Relaxed structures from a DFT study of one Ne atom in phosphosilicate glass with one P to eight Si (modelled as Si32P4O74)

They can include metastable forms, forms that only their symmetry keeps from distorting, and reference structures, such as a clean host or a free molecule. Many lattices were held, and may come from another functional. Learned potentials proposed many of the starting structures, and made any amorphous part.

A cell of the film with one added Ne (1 Ne, 74 O, 4 P and 32 Si atoms), relaxed in r2SCAN+rVV10:
111
Lattice="11.5615 0.1275 0.0346 0.1273 11.7925 -0.2104 0.0342 -0.2102 11.7808" pbc="T T T"
O 4.894 10.489 0.233
O 9.979 3.594 0.343
O 9.38 8.388 0.28
O 1.767 10.68 0.874
O 3.669 3.749 1.3
O 11.012 6.617 1.286
O 1.534 5.264 1.527
O 5.716 8.215 1.583
Si 5.049 9.698 1.606
Si 9.77 7.648 1.657
Si 9.822 3.499 1.94
O 3.893 6.366 2.05
Si 3.041 4.997 2.142
O 8.599 6.726 2.236
O 8.371 4.092 2.313
P 0.244 5.665 2.33
O 3.607 9.467 2.297
Si 2.204 10.264 2.364
O 5.99 10.742 2.44
O 9.974 2.006 2.497
O 11.022 4.432 2.529
O 6.299 5.741 2.619
Si 5.28 6.996 2.589
O 10.178 8.664 2.801
O 10.604 11.251 2.816
Si 7.857 5.493 2.952
O 1.032 9.382 3.002
O 2.505 11.563 3.263
Si 11.052 9.82 3.452
O 0.449 6.342 3.6
Si 10.367 0.936 3.651
O 2.863 4.678 3.696
O 8.098 10.146 3.754
P 6.79 10.785 3.769
O 5.235 7.64 4.084
O 0.26 1.178 4.197
O 2.691 2.214 4.224
O 6.683 0.533 4.29
Si 1.831 0.883 4.479
O 8.129 5.39 4.54
O 9.251 1.001 4.831
Si 2.386 3.669 4.846
O 5.799 10.166 4.812
O 10.989 9.932 5.067
O 7.474 2.92 5.203
Si 7.738 1.335 5.256
O 0.84 3.748 5.3
Si 5.595 8.616 5.318
Si 8.318 4.244 5.678
O 9.872 3.834 5.79
O 1.842 9.116 5.786
O 2.026 0.487 6.035
O 2.908 6.6 6.145
O 6.914 8.113 6.088
O 3.277 3.964 6.157
Si 0.384 9.612 6.322
O 4.38 8.733 6.354
Si 11.299 3.47 6.455
Si 2.886 8.168 6.569
O 7.32 0.754 6.746
O 11.497 1.933 6.933
Si 3.543 5.337 6.948
O 7.697 4.843 7.037
O 5.142 5.473 7.081
O 0.43 10.983 7.203
Ne 4.688 11.65 7.171
Si 1.001 0.656 7.291
O 11.438 8.569 7.323
O 9.099 7.578 7.438
Si 7.564 8.024 7.563
O 11.551 4.365 7.765
O 8.814 2.366 7.935
Si 6.491 5.394 7.952
P 7.806 1.329 8.122
O 2.497 8.263 8.12
Si 10.407 7.889 8.326
O 7.49 9.434 8.32
O 2.867 5.28 8.397
O 6.809 6.899 8.452
O 1.837 1.073 8.619
O 8.186 0.069 8.938
O 6.526 1.873 8.877
O 10.97 6.551 8.992
Si 11.257 4.993 9.197
O 6.302 4.473 9.263
Si 7.559 10.587 9.427
O 10.108 8.871 9.56
Si 2.655 8.439 9.695
O 6.05 10.97 9.783
O 9.95 4.301 9.897
Si 2.451 5.445 9.937
O 4.145 9.037 9.927
Si 6.544 3.076 10.01
O 0.991 4.756 10.129
O 3.602 11.604 10.08
Si 2.25 0.857 10.171
O 10.137 1.74 10.246
O 1.523 9.432 10.264
O 2.461 6.996 10.389
Si 4.674 10.476 10.44
P 9.567 2.999 10.682
O 7.987 3.07 10.774
O 3.558 4.706 10.826
O 8.355 10.226 10.785
O 0.98 0.22 10.938
O 2.765 2.209 10.903
Si 9.725 9.389 11.031
O 5.361 2.808 11.075
Si 0.924 10.52 11.306
Si 3.846 3.265 11.48
O 10.932 10.293 11.609

A cell of the film with one added Ne (1 Ne, 74 O, 4 P and 32 Si atoms), relaxed in r2SCAN+rVV10:
111
Lattice="11.5615 0.1275 0.0346 0.1273 11.7925 -0.2104 0.0342 -0.2102 11.7808" pbc="T T T"
O 4.918 10.517 0.236
O 9.987 3.527 0.348
O 9.37 8.394 0.277
O 1.748 10.69 0.879
Ne 7.495 0.934 0.956
O 3.657 3.761 1.303
O 10.987 6.607 1.281
O 1.523 5.279 1.527
O 5.706 8.219 1.573
Si 5.049 9.707 1.602
Si 9.758 7.654 1.655
Si 9.812 3.49 1.945
Si 3.028 5.009 2.145
O 3.882 6.377 2.055
O 8.578 6.75 2.243
O 8.365 4.113 2.286
P 0.226 5.663 2.327
O 3.602 9.481 2.283
Si 2.199 10.277 2.365
O 9.946 2.01 2.539
O 11.02 4.421 2.52
O 5.99 10.735 2.452
O 6.288 5.748 2.623
Si 5.272 7.006 2.588
O 10.186 8.671 2.79
O 10.6 11.255 2.837
Si 7.849 5.503 2.946
O 1.036 9.392 3.013
O 2.504 11.576 3.264
Si 11.053 9.82 3.46
O 0.418 6.34 3.599
Si 10.359 0.936 3.681
O 2.844 4.691 3.698
O 8.101 10.138 3.757
P 6.796 10.784 3.774
O 5.23 7.661 4.079
O 0.256 1.183 4.213
O 2.683 2.226 4.226
O 6.694 0.534 4.28
Si 1.83 0.891 4.485
O 8.128 5.386 4.531
O 5.81 10.178 4.83
O 9.252 0.989 4.87
Si 2.379 3.68 4.851
O 10.986 9.913 5.077
O 7.471 2.92 5.196
Si 7.732 1.335 5.264
O 0.838 3.759 5.319
Si 5.6 8.624 5.322
Si 8.314 4.243 5.673
O 9.867 3.83 5.784
O 1.849 9.121 5.796
O 2.031 0.496 6.041
O 6.919 8.104 6.082
O 3.283 3.975 6.153
O 2.918 6.611 6.152
Si 0.387 9.609 6.329
O 4.389 8.743 6.363
Si 11.289 3.473 6.463
Si 2.895 8.178 6.58
O 7.282 0.759 6.749
O 11.494 1.937 6.941
O 7.691 4.847 7.029
Si 3.541 5.343 6.955
O 5.138 5.473 7.109
O 0.428 10.987 7.202
Si 0.999 0.659 7.294
O 11.452 8.566 7.338
O 9.111 7.575 7.431
Si 7.574 8.021 7.554
O 11.516 4.369 7.776
O 8.786 2.371 7.92
Si 6.498 5.395 7.961
P 7.78 1.334 8.12
O 2.511 8.274 8.132
Si 10.41 7.889 8.332
O 7.504 9.435 8.303
O 2.844 5.281 8.395
O 6.822 6.902 8.453
O 1.836 1.077 8.623
O 8.171 0.076 8.936
O 6.506 1.875 8.886
O 10.963 6.555 9.015
Si 11.241 4.993 9.213
O 6.324 4.477 9.277
Si 7.55 10.584 9.414
O 10.101 8.879 9.557
Si 2.642 8.437 9.711
O 6.033 10.952 9.752
O 9.938 4.309 9.927
Si 2.436 5.44 9.938
Si 6.543 3.075 10.022
O 4.13 9.024 9.973
O 0.982 4.743 10.133
O 3.592 11.595 10.078
Si 2.246 0.856 10.174
O 10.147 1.744 10.197
O 1.506 9.429 10.273
O 2.436 6.989 10.393
Si 4.668 10.473 10.445
P 9.568 2.981 10.679
O 7.989 3.043 10.781
O 3.553 4.704 10.819
O 8.339 10.226 10.776
O 0.972 0.224 10.937
O 2.769 2.204 10.909
Si 9.713 9.395 11.027
O 5.362 2.818 11.091
Si 0.909 10.525 11.309
Si 3.842 3.269 11.485
O 10.915 10.305 11.609

A cell of the film with one added Ne (1 Ne, 74 O, 4 P and 32 Si atoms), relaxed in r2SCAN+rVV10:
111
Lattice="11.5615 0.1275 0.0346 0.1273 11.7925 -0.2104 0.0342 -0.2102 11.7808" pbc="T T T"
O 4.932 10.497 0.225
O 9.382 8.38 0.283
O 9.969 3.636 0.352
O 1.745 10.695 0.867
O 3.669 3.739 1.297
O 11.017 6.615 1.293
O 1.537 5.258 1.532
O 5.718 8.215 1.583
Si 5.053 9.699 1.598
Si 9.773 7.644 1.661
Si 9.822 3.508 1.948
Si 3.046 4.989 2.141
O 3.898 6.358 2.05
O 8.603 6.723 2.246
O 8.371 4.092 2.338
P 0.251 5.664 2.338
O 3.597 9.463 2.257
Si 2.201 10.268 2.347
O 9.98 2.006 2.48
O 11.024 4.435 2.543
O 5.971 10.74 2.46
O 6.301 5.75 2.642
Si 5.277 7.001 2.594
O 10.182 8.664 2.802
O 10.599 11.249 2.81
Si 7.859 5.498 2.97
O 1.035 9.391 3
O 2.522 11.563 3.246
Si 11.053 9.822 3.45
Si 10.372 0.938 3.637
O 0.462 6.345 3.605
O 2.872 4.665 3.695
O 8.087 10.137 3.757
P 6.784 10.785 3.782
O 5.216 7.662 4.082
O 0.27 1.177 4.172
O 2.705 2.202 4.245
O 6.689 0.534 4.298
Si 1.836 0.871 4.47
O 8.13 5.396 4.558
O 9.262 1.01 4.82
Si 2.387 3.662 4.847
O 5.798 10.178 4.837
O 10.987 9.932 5.065
O 7.477 2.918 5.214
Si 7.75 1.334 5.259
O 0.837 3.741 5.285
Si 5.587 8.623 5.326
Si 8.321 4.242 5.687
O 9.875 3.831 5.795
O 1.836 9.113 5.792
O 2.01 0.446 6.02
O 2.909 6.604 6.146
O 6.907 8.103 6.083
O 3.262 3.967 6.165
Si 0.376 9.607 6.323
Si 11.305 3.464 6.449
O 4.375 8.739 6.366
Si 2.882 8.17 6.576
O 7.356 0.746 6.752
Ne 4.581 1.346 6.787
O 11.505 1.925 6.921
Si 3.546 5.341 6.946
O 7.703 4.83 7.053
O 5.149 5.467 7.056
O 0.416 10.975 7.212
Si 0.998 0.64 7.283
O 11.427 8.56 7.319
O 9.094 7.557 7.434
Si 7.56 8.011 7.556
O 11.57 4.357 7.757
O 8.851 2.351 7.95
Si 6.485 5.387 7.947
P 7.837 1.319 8.13
O 2.492 8.26 8.127
Si 10.4 7.875 8.322
O 7.497 9.424 8.308
O 2.891 5.293 8.405
O 6.8 6.892 8.448
O 1.847 1.063 8.604
O 8.203 0.053 8.944
O 6.557 1.868 8.881
O 10.969 6.538 8.986
Si 11.267 4.982 9.19
O 6.275 4.464 9.255
Si 7.557 10.574 9.417
O 10.098 8.854 9.558
Si 2.647 8.437 9.703
O 6.042 10.961 9.748
O 9.964 4.282 9.884
Si 2.458 5.446 9.941
O 4.135 9.033 9.943
Si 6.542 3.075 10.008
O 1.001 4.749 10.121
O 3.602 11.602 10.083
Si 2.25 0.853 10.16
O 10.105 1.726 10.302
O 1.511 9.428 10.264
O 2.454 6.994 10.399
Si 4.677 10.474 10.436
P 9.558 3.006 10.7
O 7.979 3.104 10.781
O 3.562 4.705 10.833
O 8.336 10.203 10.782
O 0.972 0.221 10.916
O 2.76 2.208 10.891
Si 9.715 9.379 11.027
O 5.357 2.795 11.068
Si 0.908 10.525 11.295
Si 3.844 3.258 11.476
O 10.916 10.297 11.595

A cell of the film with one added Ne (1 Ne, 74 O, 4 P and 32 Si atoms), relaxed in r2SCAN+rVV10:
111
Lattice="11.5615 0.1275 0.0346 0.1273 11.7925 -0.2104 0.0342 -0.2102 11.7808" pbc="T T T"
O 4.926 10.5 0.213
O 9.361 8.384 0.275
O 9.987 3.536 0.353
O 1.724 10.699 0.855
O 3.646 3.747 1.29
O 10.978 6.601 1.287
Ne 1.173 2.072 1.521
O 1.502 5.25 1.527
O 5.692 8.209 1.569
Si 5.034 9.696 1.585
Si 9.744 7.644 1.654
Si 9.793 3.487 1.949
O 3.864 6.363 2.039
Si 3.015 4.992 2.135
O 8.563 6.737 2.236
O 3.577 9.469 2.242
O 8.34 4.103 2.279
P 0.214 5.654 2.333
Si 2.178 10.27 2.335
O 5.954 10.732 2.449
O 9.921 2.005 2.539
O 10.987 4.426 2.542
O 6.269 5.742 2.624
Si 5.249 6.997 2.58
O 10.166 8.657 2.795
O 10.578 11.245 2.823
Si 7.83 5.494 2.942
O 1.017 9.384 2.984
O 2.488 11.563 3.241
Si 11.039 9.812 3.447
O 0.425 6.336 3.599
Si 10.339 0.923 3.674
O 2.843 4.675 3.69
O 8.072 10.123 3.739
P 6.769 10.772 3.767
O 5.197 7.653 4.07
O 0.238 1.163 4.206
O 2.667 2.21 4.209
O 6.671 0.52 4.283
Si 1.815 0.874 4.467
O 8.116 5.372 4.526
Si 2.369 3.663 4.839
O 5.788 10.163 4.827
O 9.233 0.97 4.864
O 10.985 9.912 5.064
O 7.458 2.905 5.19
Si 7.715 1.32 5.261
O 0.827 3.745 5.306
Si 5.582 8.608 5.314
Si 8.304 4.227 5.665
O 9.857 3.809 5.77
O 1.84 9.094 5.784
O 2.025 0.473 6.019
O 3.271 3.95 6.144
O 2.916 6.587 6.143
O 6.909 8.083 6.059
Si 0.382 9.595 6.318
Si 11.28 3.453 6.449
O 4.38 8.721 6.367
Si 2.885 8.153 6.573
O 7.271 0.75 6.749
O 11.491 1.916 6.925
Si 3.535 5.316 6.946
O 7.689 4.828 7.026
O 5.132 5.438 7.101
O 0.433 10.969 7.195
Si 1.001 0.642 7.276
O 11.432 8.557 7.325
O 9.102 7.541 7.415
Si 7.568 8 7.53
O 11.502 4.345 7.765
O 8.79 2.352 7.918
Si 6.492 5.377 7.954
P 7.78 1.32 8.119
O 2.491 8.248 8.122
Si 10.398 7.867 8.318
O 7.511 9.419 8.27
O 2.835 5.259 8.385
O 6.806 6.89 8.433
O 1.848 1.069 8.595
O 8.167 0.058 8.929
O 6.511 1.866 8.89
O 10.964 6.535 8.997
Si 11.232 4.973 9.2
O 6.327 4.468 9.278
Si 7.54 10.56 9.39
O 10.08 8.847 9.548
Si 2.623 8.412 9.702
O 6.018 10.917 9.712
O 9.928 4.296 9.921
Si 2.425 5.417 9.927
Si 6.543 3.067 10.024
O 4.112 8.996 9.966
Si 2.246 0.838 10.147
O 0.972 4.716 10.121
O 3.584 11.569 10.058
O 10.137 1.733 10.215
O 1.486 9.403 10.262
O 2.417 6.965 10.384
Si 4.66 10.446 10.423
P 9.563 2.976 10.687
O 7.984 3.037 10.793
O 3.544 4.685 10.807
O 8.316 10.2 10.76
O 0.96 0.204 10.889
O 2.773 2.18 10.89
Si 9.695 9.377 11.014
O 5.359 2.807 11.087
Si 0.89 10.516 11.281
Si 3.836 3.251 11.474
O 10.894 10.3 11.581

A cell of the film with one added Ne (1 Ne, 74 O, 4 P and 32 Si atoms), relaxed in r2SCAN+rVV10:
111
Lattice="11.5615 0.1275 0.0346 0.1273 11.7925 -0.2104 0.0342 -0.2102 11.7808" pbc="T T T"
O 4.962 10.498 0.221
O 10.01 3.603 0.35
O 9.41 8.388 0.285
O 1.776 10.714 0.874
Ne 7.256 1.1 1.004
O 3.707 3.747 1.306
O 11.053 6.624 1.29
O 1.569 5.26 1.533
O 5.752 8.218 1.578
Si 5.077 9.697 1.593
Si 9.803 7.647 1.66
Si 9.854 3.501 1.948
O 3.929 6.368 2.046
Si 3.08 4.998 2.143
O 8.635 6.716 2.232
O 3.62 9.454 2.246
O 8.4 4.086 2.322
P 0.281 5.669 2.335
Si 2.228 10.265 2.349
O 10.018 2.01 2.506
O 11.05 4.442 2.535
O 5.981 10.744 2.462
O 6.332 5.748 2.629
Si 5.313 7.003 2.588
O 10.203 8.658 2.812
O 10.621 11.246 2.814
Si 7.889 5.492 2.957
O 1.057 9.384 2.989
O 2.555 11.545 3.269
Si 11.079 9.819 3.45
O 0.49 6.346 3.604
Si 10.4 0.93 3.655
O 2.911 4.682 3.7
O 8.11 10.133 3.732
P 6.809 10.784 3.773
O 5.257 7.661 4.077
O 0.298 1.149 4.203
O 2.719 2.212 4.205
O 6.717 0.532 4.286
Si 1.875 0.873 4.475
O 8.163 5.39 4.544
O 9.285 0.996 4.835
Si 2.416 3.665 4.836
O 5.835 10.176 4.84
O 11.027 9.935 5.066
O 7.508 2.917 5.197
Si 7.77 1.332 5.255
O 0.867 3.745 5.276
Si 5.628 8.618 5.323
Si 8.354 4.237 5.676
O 9.907 3.824 5.783
O 1.877 9.105 5.786
O 2.085 0.491 6.033
O 6.951 8.099 6.077
O 3.291 3.952 6.161
O 2.941 6.594 6.15
Si 0.422 9.612 6.32
Si 11.338 3.467 6.442
O 4.416 8.725 6.365
Si 2.92 8.162 6.575
O 7.342 0.756 6.746
O 11.546 1.933 6.925
Si 3.581 5.327 6.942
O 7.739 4.829 7.041
O 5.183 5.452 7.046
O 0.481 10.986 7.197
Si 1.052 0.658 7.284
O 11.463 8.576 7.325
O 9.135 7.553 7.436
Si 7.6 8.006 7.552
O 11.592 4.369 7.748
O 8.863 2.348 7.928
Si 6.52 5.38 7.938
P 7.847 1.319 8.121
O 2.525 8.262 8.125
Si 10.44 7.879 8.325
O 7.532 9.416 8.307
O 2.932 5.278 8.404
O 6.833 6.886 8.438
O 1.885 1.08 8.613
O 8.225 0.049 8.924
O 6.578 1.865 8.89
O 11.014 6.544 8.99
O 6.31 4.462 9.248
Si 11.301 4.984 9.187
Si 7.588 10.572 9.41
O 10.132 8.856 9.56
Si 2.679 8.435 9.702
O 6.073 10.957 9.743
O 10.002 4.283 9.89
Si 2.493 5.439 9.938
O 4.168 9.029 9.942
Si 6.574 3.078 10.011
O 1.037 4.741 10.114
O 3.631 11.598 10.081
Si 2.284 0.856 10.168
O 10.127 1.72 10.277
O 1.547 9.425 10.275
O 2.486 6.989 10.391
Si 4.709 10.472 10.432
P 9.591 3 10.693
O 8.014 3.112 10.778
O 3.592 4.704 10.839
O 8.371 10.211 10.776
O 1.002 0.222 10.914
O 2.8 2.203 10.91
Si 9.747 9.384 11.027
O 5.395 2.804 11.078
Si 0.942 10.528 11.299
Si 3.881 3.26 11.486
O 10.95 10.301 11.597
